Relaxed structures: Fm-3m SrF2(110) on I41/a BaWO4(001)

4 cells of SrF2(110) on 3 of BaWO4(001), with [1-10] along [110]; the film is strained by +3.0% and −2.9% in the plane and +0.1% along its normal. The learned potential PET-MAD placed the film on the substrate, for up to three pairs of terminations. DFT then relaxed up to 6 Å on each side of the interface, with the rest of the substrate held and the rest of the film rigid, and the same atoms of each slab alone.

The interface (18 Ba, 72 F, 72 O, 36 Sr and 18 W atoms), relaxed in r2SCAN+rVV10:
216
Lattice="5.609 5.609 0 -11.2181 5.609 0 0 0 50.4" pbc="T T F"
O -1.224 2.014 7.202
O -4.401 3.602 7.201
O 1.208 3.602 7.201
O -6.833 7.623 7.202
O -1.224 7.623 7.202
O -4.401 9.211 7.201
Ba -8.413 5.607 8.122
Ba -2.804 5.607 8.122
Ba 2.805 5.607 8.122
W -0.004 2.802 8.207
W -5.613 8.411 8.207
W -0.004 8.411 8.207
O 0.81 1.493 9.141
O -4.799 7.102 9.141
O 0.81 7.102 9.141
O -6.423 4.106 9.152
O -0.814 4.106 9.152
O -6.423 9.715 9.152
O -2.076 1.507 10.277
O -3.533 4.098 10.276
O 2.076 4.098 10.276
O -7.685 7.116 10.277
O -2.076 7.116 10.277
O -3.533 9.707 10.276
Ba 0.001 0 11.264
W -2.804 2.803 11.265
Ba -5.608 5.609 11.264
Ba 0.001 5.609 11.264
W -8.413 8.412 11.265
W -2.804 8.412 11.265
O -4.1 2.088 12.263
O 1.509 2.088 12.263
O -1.509 3.521 12.263
O -4.1 7.697 12.263
O -7.118 9.13 12.263
O -1.509 9.13 12.263
O -9.709 4.892 13.403
O -4.1 4.892 13.403
O 1.509 4.892 13.403
O -7.118 6.326 13.403
O -1.509 6.326 13.403
O 4.1 6.326 13.403
Ba -5.609 2.804 14.403
Ba 0 2.804 14.403
W -8.414 5.609 14.403
W -2.804 5.609 14.403
W 2.804 5.609 14.403
Ba -5.609 8.414 14.403
O -7.697 4.314 15.403
O -2.088 4.314 15.403
O 3.521 4.314 15.403
O -9.13 6.904 15.403
O -3.521 6.904 15.403
O 2.088 6.904 15.403
O -0.717 1.295 16.543
O -4.892 4.314 16.543
O 0.717 4.314 16.543
O -6.326 6.904 16.543
O -0.717 6.904 16.543
O -4.892 9.923 16.543
W 0 0 17.543
Ba -2.804 2.804 17.543
Ba 2.804 2.804 17.543
W -5.609 5.609 17.543
W 0 5.609 17.543
Ba -2.804 8.414 17.543
O -6.904 4.892 18.543
O -1.295 4.892 18.543
O 4.314 4.892 18.543
O -9.923 6.326 18.543
O -4.314 6.326 18.543
O 1.295 6.326 18.543
O -1.295 2.088 19.683
O -4.314 3.521 19.683
O 1.295 3.521 19.683
O -6.904 7.697 19.683
O -1.295 7.697 19.683
O -4.314 9.13 19.683
W 0 2.806 20.694
Ba -2.811 5.542 20.668
Ba 2.802 5.617 20.662
Ba -8.406 5.662 20.662
W -5.607 8.42 20.683
W -0.001 8.407 20.685
O 0.761 1.517 21.671
O -6.335 4.101 21.675
O -0.744 4.1 21.675
O -4.862 7.135 21.68
O 0.749 7.149 21.7
O -6.335 9.698 21.692
O -1.962 7.13 22.62
O -1.891 1.522 22.668
O 1.9 4.113 22.676
O -3.576 9.719 22.71
O -7.627 7.213 22.889
O -3.547 4.047 22.989
W -2.752 8.399 23.587
W 2.713 2.928 23.734
W -2.671 2.686 23.778
Ba -5.622 5.637 23.819
Ba -11.122 5.587 23.895
Ba -0.073 5.643 23.953
O -3.942 7.578 24.613
O -1.497 9.135 24.601
O 1.437 2.192 24.72
O -1.36 3.37 24.758
O 3.774 3.919 24.759
O 1.888 7.284 24.792
F -6.425 6.359 26.269
F -0.258 0.28 26.487
F 0.472 5.155 26.474
F -4.464 4.526 26.75
Sr 0.087 2.734 26.889
Sr 2.894 5.52 26.88
F -1.679 7.218 26.862
Sr -6.889 4.04 27.027
Sr -4.097 6.953 27.026
F -3.687 9.367 26.952
F -2.196 2.188 27.219
F 2.41 3.211 27.197
Sr -3.398 3.412 28.837
Sr -4.811 10.444 28.822
F 1.059 1.62 28.916
F -0.893 3.842 28.9
F 4.003 4.571 28.899
F -7.895 5.246 28.889
Sr -0.622 6.227 28.855
F 1.774 6.489 28.886
Sr -7.69 7.694 28.92
F -5.248 7.94 28.89
F -5.85 3.071 28.954
F -3.094 5.879 28.953
F -2.4 2.406 30.906
Sr 0.063 2.737 30.936
F 2.535 3.086 30.919
F -4.474 4.482 30.943
Sr 2.88 5.555 30.931
F -1.67 7.288 30.921
F -3.789 9.411 30.879
F -0.256 0.264 30.954
Sr -6.927 4.145 30.965
F 0.41 5.206 30.96
F -6.604 6.616 30.959
Sr -4.136 6.938 30.965
F 1.112 1.702 32.973
F -5.9 3.105 32.973
Sr -3.433 3.442 32.973
F -0.967 3.781 32.973
F 3.916 4.507 32.973
F -7.978 5.183 32.973
F -3.095 5.909 32.973
Sr -0.629 6.247 32.973
F 1.837 6.585 32.973
Sr -7.64 7.649 32.973
F -5.174 7.987 32.973
Sr -4.836 10.454 32.973
F -0.266 0.275 35.017
F -2.394 2.404 35.018
Sr 0.072 2.741 35.018
F 2.538 3.079 35.017
Sr -6.939 4.144 35.018
F -4.473 4.482 35.017
F 0.41 5.208 35.018
Sr 2.877 5.546 35.018
F -6.601 6.61 35.018
Sr -4.135 6.948 35.018
F -1.668 7.286 35.017
F -3.796 9.415 35.018
F 1.112 1.702 37.062
F -5.9 3.105 37.062
Sr -3.433 3.442 37.062
F -0.967 3.781 37.062
F 3.916 4.507 37.062
F -7.978 5.183 37.062
F -3.095 5.909 37.062
Sr -0.629 6.247 37.062
F 1.837 6.585 37.062
Sr -7.64 7.649 37.062
F -5.174 7.987 37.062
Sr -4.836 10.454 37.062
F -0.262 0.271 39.117
F -2.394 2.405 39.117
Sr 0.073 2.741 39.082
F 2.543 3.075 39.117
Sr -6.938 4.143 39.082
F -4.468 4.477 39.117
F 0.411 5.209 39.117
Sr 2.877 5.545 39.082
F -6.6 6.611 39.117
Sr -4.134 6.947 39.082
F -1.664 7.282 39.117
F -3.796 9.416 39.117
F 1.116 1.698 41.12
F -5.896 3.101 41.12
F -0.971 3.783 41.121
F 3.92 4.503 41.12
F -7.982 5.185 41.121
F -3.091 5.905 41.12
F 1.834 6.588 41.121
F -5.177 7.99 41.121
Sr -3.434 3.441 41.223
Sr -0.629 6.245 41.223
Sr -7.641 7.647 41.223
Sr -4.836 10.452 41.223
Sr 0.074 2.738 43.023
Sr -6.938 4.141 43.023
Sr 2.878 5.543 43.023
Sr -4.133 6.945 43.023
F -0.339 0.348 43.177
F -2.315 2.326 43.177
F 2.466 3.153 43.177
F -4.546 4.555 43.177
F 0.489 5.131 43.177
F -6.522 6.533 43.177
F -1.741 7.359 43.177
F -3.717 9.338 43.177

The strained slab of Fm-3m SrF2(110) alone (72 F and 36 Sr atoms), relaxed in r2SCAN+rVV10:
108
Lattice="5.609 5.609 0 -11.2181 5.609 0 0 0 30.24" pbc="T T F"
F -0.338 0.347 6.96
F -2.316 2.327 6.96
F 2.468 3.151 6.962
F -4.545 4.554 6.959
F 0.489 5.131 6.963
F -6.522 6.534 6.963
F -1.741 7.359 6.96
F -3.718 9.338 6.961
Sr 0.075 2.738 7.116
Sr -6.937 4.141 7.115
Sr 2.879 5.543 7.116
Sr -4.133 6.944 7.114
Sr -3.432 3.44 8.912
Sr -0.629 6.246 8.912
Sr -7.64 7.649 8.913
Sr -4.834 10.451 8.912
F 1.116 1.698 9.019
F -5.894 3.101 9.018
F -0.97 3.783 9.018
F 3.922 4.504 9.019
F -7.981 5.185 9.018
F -3.089 5.904 9.018
F 1.835 6.588 9.018
F -5.176 7.99 9.018
F -0.262 0.272 11.024
F -2.394 2.406 11.022
F 2.542 3.076 11.022
F -4.469 4.479 11.023
F 0.411 5.21 11.022
F -6.601 6.612 11.023
F -1.664 7.283 11.023
F -3.796 9.417 11.023
Sr 0.072 2.74 11.058
Sr -6.938 4.143 11.057
Sr 2.877 5.546 11.058
Sr -4.134 6.947 11.057
F 1.112 1.703 13.077
F -5.899 3.106 13.077
Sr -3.433 3.443 13.077
F -0.967 3.781 13.076
F 3.916 4.508 13.077
F -7.978 5.184 13.076
F -3.095 5.91 13.077
Sr -0.629 6.248 13.077
F 1.838 6.586 13.076
Sr -7.64 7.65 13.077
F -5.174 7.988 13.076
Sr -4.835 10.454 13.077
F -0.266 0.276 15.121
F -2.394 2.405 15.122
Sr 0.072 2.742 15.122
F 2.539 3.08 15.121
Sr -6.939 4.144 15.122
F -4.473 4.482 15.121
F 0.411 5.209 15.122
Sr 2.877 5.547 15.122
F -6.6 6.611 15.122
Sr -4.134 6.949 15.122
F -1.668 7.287 15.121
F -3.796 9.416 15.122
F 1.112 1.703 17.166
F -5.899 3.106 17.166
Sr -3.433 3.443 17.166
F -0.967 3.781 17.165
F 3.916 4.508 17.166
F -7.978 5.184 17.165
F -3.095 5.91 17.166
Sr -0.629 6.248 17.166
F 1.838 6.586 17.165
Sr -7.64 7.65 17.166
F -5.174 7.988 17.165
Sr -4.835 10.454 17.166
F -0.261 0.271 19.221
F -2.393 2.405 19.221
Sr 0.073 2.741 19.185
F 2.543 3.076 19.221
Sr -6.938 4.144 19.185
F -4.468 4.478 19.221
F 0.411 5.21 19.221
Sr 2.878 5.546 19.185
F -6.6 6.612 19.221
Sr -4.134 6.948 19.185
F -1.664 7.283 19.221
F -3.796 9.417 19.221
F 1.116 1.699 21.223
F -5.895 3.101 21.223
F -0.97 3.784 21.225
F 3.921 4.504 21.223
F -7.981 5.186 21.225
F -3.091 5.906 21.223
F 1.834 6.588 21.225
F -5.177 7.99 21.225
Sr -3.434 3.442 21.326
Sr -0.629 6.246 21.326
Sr -7.64 7.648 21.326
Sr -4.836 10.453 21.326
Sr 0.074 2.739 23.127
Sr -6.937 4.141 23.127
Sr 2.878 5.544 23.127
Sr -4.133 6.946 23.127
F -0.338 0.349 23.281
F -2.315 2.327 23.281
F 2.466 3.153 23.281
F -4.545 4.556 23.281
F 0.49 5.132 23.281
F -6.522 6.534 23.281
F -1.741 7.36 23.281
F -3.717 9.338 23.281
